Relaxed structures: amorphous Zr88Al6Y6 oxide

A learned potential made each cell by melting and quenching, and DFT then relaxed it at 0 K.

A cell of the glass, with its volume free (Al2O66Y2Zr30), relaxed in r2SCAN+rVV10:
100
Lattice="10.5742 0 0 0 10.5742 0 0 0 10.5742" pbc="T T T"
Zr 8.413 0.984 0.577
Zr 0.461 2.899 0.61
Zr 5.977 2.952 0.573
O 3.622 0.192 0.719
O 9.442 7.34 0.693
Zr 5.484 9.647 0.665
Zr 6.373 6.253 0.869
Y 1.3 10.23 1.053
O 7.993 2.881 1.228
O 6.898 8.241 1.243
O 2.417 8.326 1.176
O 6.165 0.964 1.263
O 9.958 4.745 1.262
O 4.462 6.305 1.414
O 1.911 5.843 1.624
O 4.229 2.827 1.65
O 10.181 1.502 1.751
O 6.235 4.446 2.068
O 8.448 10.118 2.178
O 1.54 3.509 2.349
Al 0.549 5.063 2.563
Zr 4.003 1.122 2.663
O 7.762 6.25 2.693
Zr 8.874 8.09 2.658
O 0.39 9.055 2.747
Zr 8.218 4.13 2.814
Y 3.72 4.601 2.804
O 4.866 9.712 2.76
Zr 1.783 7.576 2.927
O 2.043 0.682 2.959
O 10.462 6.599 3.336
O 10.158 4.11 3.83
Zr 8.521 0.5 3.949
O 7.73 2.361 3.886
O 7.076 8.406 3.901
Zr 1.184 2.457 4.15
O 3.304 2.719 4.193
O 2.21 5.834 4.281
O 5.191 1.12 4.412
O 10.284 1.09 4.528
O 4.865 5.439 4.499
O 2.446 8.622 4.498
Zr 6.588 6.534 4.581
O 9.4 9.235 4.57
Zr 5.542 9.616 4.714
O 7.502 4.69 4.751
Zr 0.932 9.889 4.811
O 1.999 0.875 5.543
Zr 0.075 5.48 5.491
O 5.047 7.77 5.519
O 7.33 10.516 5.566
Zr 6.963 2.977 5.732
O 1.205 3.682 5.764
Zr 3.52 6.188 5.916
Zr 3.793 1.649 5.951
O 0.01 7.475 6.003
O 7.878 7.004 6.082
Zr 8.778 8.875 6.502
O 4.533 10.241 6.484
O 3.7 4.285 6.689
O 8.233 2.078 6.853
O 0.306 9.704 6.865
O 5.543 2.187 7.024
O 9.486 4.831 6.959
O 1.567 5.836 7.002
O 3.03 7.81 7.302
O 6.964 4.245 7.497
O 5.388 6.309 7.609
O 6.862 8.944 7.566
O 0.196 2.375 7.719
O 2.843 2.114 7.79
Zr 1.708 3.882 7.811
Zr 1.053 7.817 7.759
Zr 7.573 6.143 7.945
Zr 4.898 8.451 7.87
Zr 6.866 0.571 8.005
O 8.818 10.412 8.028
O 9.33 7.704 8.248
Zr 8.979 3.35 8.389
Zr 4.932 4.145 8.355
Zr 0.178 0.529 8.542
O 1.861 9.933 8.951
O 5.065 10.337 9.02
O 3.205 5.006 9.237
Zr 3.391 0.896 9.358
O 7.255 2.056 9.391
O 8.704 5.167 9.445
O 0.484 4.267 9.521
O 4.623 2.528 9.62
O 0.995 6.887 9.623
O 7.048 7.15 9.608
O 9.661 2.007 9.848
O 4.459 8.012 9.905
Zr 8.519 8.565 9.908
O 5.985 4.757 10.039
O 7.253 10.126 10.074
O 1.619 1.582 10.248
Al 10.176 5.797 10.302
O 9.986 10.074 10.343
Zr 2.965 6.705 10.518

A cell of the glass, with its volume free (Al2O66Y2Zr30), relaxed in r2SCAN+rVV10:
100
Lattice="10.5514 0 0 0 10.5514 0 0 0 10.5514" pbc="T T T"
O 8.051 4.997 0.016
O 4.374 3.94 0.116
Al 2.835 4.874 0.12
O 7.278 9.955 0.07
Zr 0.827 0.688 0.155
Zr 9.89 6.571 0.381
Zr 2.785 8.25 0.446
O 8.376 1.984 0.59
Zr 6.233 8.175 0.634
Zr 6.111 4.84 0.733
O 2.519 1.549 0.994
O 3.427 6.356 1.084
O 0.256 2.514 1.224
O 0.982 7.465 1.199
O 9.991 10.162 1.275
Zr 4.163 0.459 1.401
O 6.035 1.317 1.667
O 2.384 4.141 1.712
O 2.001 9.74 1.658
O 9.688 4.986 1.84
O 4.567 8.987 1.868
Zr 8.117 0.123 2.047
O 6.437 6.6 2.005
O 9.193 7.487 2.159
Zr 9.163 3.077 2.438
O 7.168 4.095 2.45
O 6.975 9.108 2.511
Zr 0.272 8.773 2.705
Zr 1.841 2.517 2.75
Zr 2.966 5.558 3.007
O 3.913 1.631 3.123
Zr 8.218 6.021 3.133
O 7.885 1.741 3.345
O 10.504 1.975 3.507
Zr 5.933 2.566 3.465
O 4.608 4.335 3.588
O 9.343 9.971 3.67
Zr 5.636 8.357 3.813
O 1.557 6.825 3.938
O 4.156 6.956 3.929
O 1.725 4.237 4.172
O 9.321 4.372 4.295
O 1.176 9.406 4.463
O 4.033 9.507 4.533
O 9.468 6.953 4.61
Al 3.769 0.717 4.736
O 2.034 1.471 4.657
O 6.735 6.598 4.665
Zr 10.527 0.557 4.941
O 5.601 1.101 4.875
Zr 0.427 5.558 5.145
O 6.649 3.611 5.206
Zr 2.701 8.093 5.313
O 6.85 9.09 5.38
Zr 5.112 5.18 5.473
O 8.478 1.157 5.987
Zr 8.509 3.468 6.005
Zr 8.161 7.615 6.033
O 10.513 2.497 6.179
O 3.844 3.799 6.323
O 3.908 6.68 6.306
O 3.521 1.014 6.432
Zr 6.574 0.35 6.515
Zr 2.132 2.646 6.511
O 8.477 5.452 6.599
O 1.028 7.232 6.599
O 1.17 4.625 6.826
O 0.729 0.264 6.887
O 9.344 8.947 7.031
O 2.871 9.11 7.092
O 5.801 5.138 7.482
O 5.407 9.634 7.607
Zr 9.685 1.254 7.819
O 5.659 1.74 7.862
O 7.298 7.49 7.916
Zr 0.994 9.026 7.979
O 8.617 3.107 8.069
Zr 3.843 0.243 8.24
Y 4.646 7.333 8.232
O 7.811 0.37 8.369
O 2.968 2.328 8.384
Zr 1.22 5.947 8.361
Zr 4.588 3.601 8.462
Zr 7.599 5.483 8.599
O 3.166 5.15 8.851
O 9.705 5.536 8.857
Zr 8.554 8.968 9.013
O 2.38 7.541 9.069
O 0.434 2.063 9.155
O 10.44 7.813 9.244
O 10.159 10.272 9.189
O 2.2 10.115 9.512
O 6.439 3.509 9.567
Zr 6.729 1.452 9.848
O 5.897 6.347 9.912
Y 9.852 3.63 10.032
O 4.609 8.647 9.998
O 4.779 0.851 10.062
O 1.06 5.134 10.291
O 8.136 7.576 10.384

A cell of the glass, with its volume free (Al2O66Y2Zr30), relaxed in r2SCAN+rVV10:
100
Lattice="10.7235 0 0 0 10.7235 0 0 0 10.7235" pbc="T T T"
Zr 1.331 7.879 0.257
O 5.213 1.089 0.507
O 6.423 6.084 0.497
O 8.583 9.637 0.553
O 5.359 9.091 0.976
Zr 3.575 10.097 1.037
Zr 9.981 0.362 1.196
O 9.992 2.534 1.266
O 6.055 3.689 1.276
O 8.525 4.774 1.527
O 4.021 6.31 1.486
Zr 4.324 2.609 1.81
O 1.138 6.623 1.758
O 8.043 0.809 2.033
Zr 7.934 2.92 2.043
O 2.192 9.112 2.126
O 2.366 3.371 2.246
O 0.98 0.914 2.308
Y 9.661 6.373 2.299
Zr 5.879 5.691 2.43
O 3.744 0.697 2.587
Zr 2.522 5.358 2.625
O 10.064 9.733 2.826
Zr 0.49 2.79 2.98
O 4.446 4.364 3.217
O 0.317 4.76 3.194
O 7.387 6.826 3.357
O 5.647 2.086 3.606
O 6.983 4.224 3.645
Zr 1.263 10.152 3.696
O 9.372 2.154 3.803
O 6.537 10.061 3.838
Zr 8.566 10.714 4.036
O 4.873 6.944 4.083
Zr 4.814 0.381 4.343
O 2.215 5.847 4.536
Al 5.419 3.566 4.573
O 9.672 6.322 4.578
Zr 6.439 8.213 4.74
O 2.667 0.559 4.906
O 1.294 8.462 4.873
O 1.017 2.984 5.097
Zr 7.952 5.285 5.076
O 8.56 8.896 5.111
O 4.387 9.178 5.158
O 10.501 10.716 5.163
Zr 3.153 7.489 5.307
Zr 0.441 5.156 5.492
O 3.976 3.416 5.64
O 8.119 1.012 5.774
O 9.401 4.114 5.876
Zr 9.889 2.056 6.095
O 6.354 4.074 6.053
O 7.021 6.706 6.073
Zr 10.304 8.678 6.147
O 5.07 0.894 6.288
Zr 2.574 2.036 6.284
O 0.268 6.806 6.736
O 6.327 9.104 6.734
O 3.709 6.134 6.767
O 2.791 8.481 7.147
O 0.793 1.51 7.188
Zr 4.407 9.793 7.318
Zr 4.84 4.486 7.403
Y 7.059 1.312 7.624
O 0.889 4.599 7.66
O 3.021 0.582 7.878
O 9.027 2.355 7.916
O 0.009 9.686 7.897
O 3.305 3.17 8.038
Zr 6.877 7.583 7.952
O 8.957 7.734 7.959
Al 3.165 7.068 8.256
O 6.27 5.683 8.492
O 4.779 7.964 8.498
Zr 10.361 6.087 8.682
O 5.828 3.04 8.763
O 5.393 0.076 8.92
O 7.861 10.461 8.904
Zr 1.129 0.485 8.986
O 8.76 4.802 9.172
O 1.594 6.807 9.16
O 3.796 5.641 9.291
Zr 4.173 1.718 9.404
Zr 2.108 4.301 9.412
Zr 9.38 9.213 9.449
O 1.154 2.446 9.569
Zr 9.827 2.995 9.791
O 9.982 0.836 9.9
O 6.877 8.3 9.866
Zr 6.952 4.413 10.068
O 0.333 4.731 10.258
O 2.738 0.5 10.362
O 10.07 7.358 10.38
O 3.19 8.441 10.424
Zr 5.005 7.35 10.505
O 7.895 2.641 10.581
O 0.511 9.695 10.604
O 3.592 3.22 10.69
Zr 6.745 10.307 10.676

A cell of the glass, with its volume free (Al2O66Y2Zr30), relaxed in r2SCAN+rVV10:
100
Lattice="10.544 0 0 0 10.544 0 0 0 10.544" pbc="T T T"
O 4.186 8.054 0.248
Zr 7.839 10.51 0.158
O 2.205 2.089 0.547
O 10.177 0.921 0.608
O 9.109 8.959 0.639
O 5.075 1.352 0.691
O 3.455 5.185 0.713
O 6.98 6.989 0.685
O 1.789 9.415 0.667
O 0.763 4.187 0.815
O 0.207 6.917 0.813
Zr 3.152 0.364 1.001
Zr 7.799 3.386 1.032
Y 2.341 7.243 1.289
O 8.826 5.174 1.469
O 7.786 1.387 1.586
Zr 5.675 8.223 1.607
Zr 8.852 7.18 1.733
Zr 2.761 3.686 1.892
O 6.852 9.824 2.222
O 4.296 9.818 2.37
Zr 5.785 1.128 2.648
O 6.396 3.161 2.583
Zr 10.4 1.241 2.734
O 3.726 1.958 2.705
O 9.278 3.021 2.682
Zr 10.52 4.686 2.722
O 1.904 5.476 2.787
O 1.618 0.369 3.225
O 1.245 2.898 3.202
O 4.161 4.553 3.162
O 4.751 7.272 3.258
O 7.532 7.67 3.305
O 9.814 9.598 3.309
O 9.927 6.492 3.504
O 2.205 8.098 3.482
Al 5.682 4.199 3.863
O 7.24 5.043 4.088
Zr 7.944 9.561 4.155
O 7.196 0.89 4.266
Zr 3.142 5.889 4.444
Zr 4.135 9.003 4.377
O 4.756 0.543 4.491
Zr 0.915 9.203 4.538
Zr 2.795 1.635 4.571
Y 8.217 3.005 4.649
O 9.832 1.297 4.698
Zr 6.677 6.712 5.023
O 5.768 2.944 5.145
O 6.085 8.824 5.132
O 9.936 4.332 5.2
O 2.926 3.644 5.321
Al 10.044 6.18 5.317
O 2.684 10.15 5.348
O 5.066 5.404 5.411
O 1.364 5.746 5.421
O 3.339 7.552 5.703
O 0.179 7.775 5.868
O 8.423 6.856 5.957
Zr 6.032 0.972 6.129
O 8.582 9.726 6.1
O 1.345 1.875 6.289
O 3.877 1.599 6.623
O 8.014 1.833 6.577
O 0.703 9.955 6.588
Zr 9.938 0.912 6.738
Zr 4.513 3.733 6.689
Zr 1.088 3.988 6.663
O 2.979 5.238 7.232
Zr 1.788 7.145 7.228
Zr 2.479 0.179 7.46
O 6 2.509 7.582
O 7.249 4.861 7.562
O 0.163 5.679 7.555
Zr 8.915 8.275 7.576
O 10.007 2.731 7.783
O 5.531 10.417 7.763
O 3.034 8.771 7.925
O 6.895 7.946 8.118
Zr 7.941 3.143 8.27
O 0.262 8.197 8.521
O 0.95 0.667 8.816
O 4.113 3.289 8.809
O 4.911 6.472 8.811
O 8.977 10.084 8.781
O 1.483 3.935 8.87
Zr 4.947 8.647 8.863
Zr 5.174 1.516 9.214
Zr 6.931 6.078 9.211
O 8.883 6.583 9.233
Zr 3.434 5.123 9.309
O 3.567 0.249 9.431
O 1.944 6.529 9.397
O 7.288 1.655 9.601
Zr 0.071 5.608 9.71
Zr 0.501 2.457 9.873
O 9.269 3.578 9.955
Zr 0.176 9.538 10.01
O 6.7 4.22 10.097
O 6.134 9.569 10.275

A cell of the glass, with its volume free (Al2O66Y2Zr30), relaxed in r2SCAN+rVV10:
100
Lattice="10.6359 0 0 0 10.6359 0 0 0 10.6359" pbc="T T T"
Zr 9.083 1.326 0.016
O 3.007 2.146 0.016
O 0.515 8.964 0.033
O 0.465 0.864 0.07
Zr 5.132 1.835 0.181
O 8.516 9.883 0.233
O 8.616 3.376 0.3
Zr 6.98 4.968 0.279
Zr 5.234 7.627 0.402
Zr 9.502 7.841 0.416
O 8.859 5.752 0.748
O 7.055 1.242 0.83
O 2.849 5.272 1.159
Zr 2.165 3.38 1.427
O 5.577 5.952 1.443
Zr 1.662 10.429 1.356
O 4.425 3.059 1.747
Zr 6.911 10.079 1.747
O 4.928 0.517 1.821
O 0.282 4.246 1.943
O 9.503 1.784 2.008
O 7.985 7.984 2.034
O 6.892 4.061 2.14
O 5.374 8.699 2.109
O 0.171 7.257 2.316
O 2.154 1.486 2.385
Zr 8.812 3.666 2.383
O 0.132 10.009 2.739
Zr 4.723 4.815 2.951
Al 0.294 5.661 2.984
O 3.767 6.622 3.344
Zr 4.056 1.533 3.356
O 2.83 3.732 3.485
Al 10.589 8.486 3.529
O 2.956 9.841 3.478
O 7.59 10.597 3.523
O 9.254 5.413 3.667
Zr 7.714 6.959 3.855
Zr 4.352 8.338 3.89
Y 9.593 0.912 3.962
O 8.311 2.865 4.172
O 6.243 5.513 4.204
O 5.216 3.062 4.333
O 0.988 5.435 4.598
O 6.318 8.237 4.641
O 9.118 8.414 4.562
O 5.111 0.201 4.891
O 1.015 8.337 4.915
O 2.89 1.496 5.18
Zr 6.894 3.784 5.276
O 0.23 2.729 5.351
Zr 2.167 3.573 5.398
Zr 6.934 10.014 5.487
Zr 2.253 10.084 5.485
O 0.325 0.052 5.692
O 3.311 5.402 5.748
O 3.42 8.319 5.795
Zr 9.943 4.915 5.86
O 8.076 5.855 5.894
O 8.599 0.441 6.023
Zr 1.808 6.824 6.215
Zr 9.993 8.903 6.521
O 6.46 2.188 6.622
Zr 4.615 1.311 6.726
O 8.741 3.376 6.661
O 10.363 6.82 6.678
Zr 10.065 1.655 7.038
O 3.577 3.183 6.952
O 1.037 4.585 7.027
O 7.927 8.591 6.969
O 6.284 4.611 7.245
O 5.486 7.121 7.345
O 5.932 10.165 7.347
O 3.211 10.51 7.261
Zr 4.38 5.335 7.426
O 1.259 8.826 7.444
Zr 7.389 6.595 7.788
O 1.241 1.473 8.036
O 2.847 6.748 7.981
Y 4.168 8.748 8.123
O 9.774 10.285 8.231
Zr 7.415 3.019 8.294
O 4.523 1.66 8.787
Zr 2.633 2.789 8.821
O 8.316 4.973 8.808
Zr 7.58 9.732 8.786
O 9.596 2.584 8.877
O 7.593 1.107 8.992
Zr 1.164 10.175 9.039
O 3.613 4.616 9.153
O 8.468 7.797 9.267
O 6.23 6.422 9.668
O 6.156 3.423 9.914
Zr 9.982 4.583 9.945
O 1.29 3.918 10.038
Zr 2.301 6.006 10.001
O 0.295 6.388 9.995
O 5.951 9.238 9.957
O 3.482 7.638 10.241
O 2.751 10.149 10.237

A cell of the glass, with its volume free (Al2O66Y2Zr30), relaxed in r2SCAN+rVV10:
100
Lattice="10.8115 0 0 0 10.8115 0 0 0 10.8115" pbc="T T T"
O 2.292 9.399 0.035
O 5.489 3.61 0.127
Zr 3.82 4.884 0.139
O 8.232 7.914 0.071
O 5.451 1.139 0.209
O 0.118 7.296 0.204
O 5.564 9.498 0.444
O 8.377 4.91 0.478
O 1.985 4.106 0.552
Zr 3.772 10.678 0.697
O 5.317 6.251 0.844
Zr 0.461 5.348 1.004
Al 6.629 0.01 1.223
Y 9.452 0.869 1.286
Zr 1.331 8.564 1.541
O 3.332 1.647 1.726
O 10.083 3.474 1.791
O 7.444 1.585 1.895
Zr 5.454 2.535 1.931
O 1.775 6.689 1.955
O 10.304 9.442 1.976
O 3.968 4.628 2.298
Zr 8.7 8.156 2.352
Zr 8.451 4.599 2.534
O 9.931 6.164 2.487
O 7.412 6.524 2.483
O 7.437 9.698 2.455
O 2.91 9.857 2.501
O 5.337 0.393 2.574
O 6.549 4.093 2.748
Zr 5.47 6.015 2.938
O 10.765 0.999 3.007
O 1.104 4.65 3.263
O 4.843 7.824 3.509
Zr 3.208 0.869 3.615
Zr 0.062 2.882 3.658
O 1.233 8.494 3.812
O 4.501 2.56 3.894
Zr 3.03 4.429 4.129
Zr 0.479 6.545 4.079
O 9.015 3.621 4.225
O 9.516 8.049 4.223
Zr 6.633 10.8 4.24
O 2.003 2.525 4.338
Zr 10.719 10.064 4.379
Zr 3.294 8.463 4.464
O 2.536 6.426 4.629
O 8.631 10.446 4.604
O 4.985 5.096 4.717
O 1.739 0.078 4.895
O 4.448 10.597 4.885
O 6.9 1.854 4.985
O 10.549 2.094 5.584
Zr 5.422 3.171 5.641
O 10.694 5.504 5.627
Zr 8.586 2.649 6.081
O 3.354 3.576 6.106
O 6.539 9.866 6.072
O 7.505 7.277 6.249
Zr 8.477 9.051 6.231
O 10.453 9.505 6.269
Zr 1.581 1.816 6.422
O 7.022 4.14 6.44
O 3.824 8.461 6.379
O 8.593 0.91 7.036
Zr 4.66 10.378 7.04
O 5.139 1.939 7.24
O 2.824 0.461 7.253
Zr 6.537 5.986 7.335
O 4.538 5.73 7.521
Al 3.133 4.485 7.63
Zr 0.072 5.245 7.571
O 1.996 5.886 7.57
O 1.453 3.469 7.696
O 9.432 3.709 7.665
O 0.497 1.036 8.121
O 9.669 6.698 8.183
Zr 3.216 7.425 8.248
O 8.541 9.347 8.389
O 1.282 8.321 8.499
O 5.907 0.033 8.655
O 3.789 9.37 8.71
Zr 9.264 0.58 8.837
Zr 1.809 10.3 8.896
O 7.258 5.053 9.025
O 6.258 7.427 8.981
O 3.663 3.654 9.148
O 7.541 2.236 9.2
Zr 5.539 2.173 9.262
Zr 10.17 8.17 9.395
Zr 8.821 3.765 9.636
Zr 6.735 9.316 9.616
Y 1.376 2.71 9.758
O 10.747 4.634 9.82
O 10.652 10.139 9.871
O 2.739 0.958 10.028
O 3.251 6.495 9.978
O 9.955 2.024 10.25
Zr 7.009 6.315 10.651
O 7.967 10.677 10.683
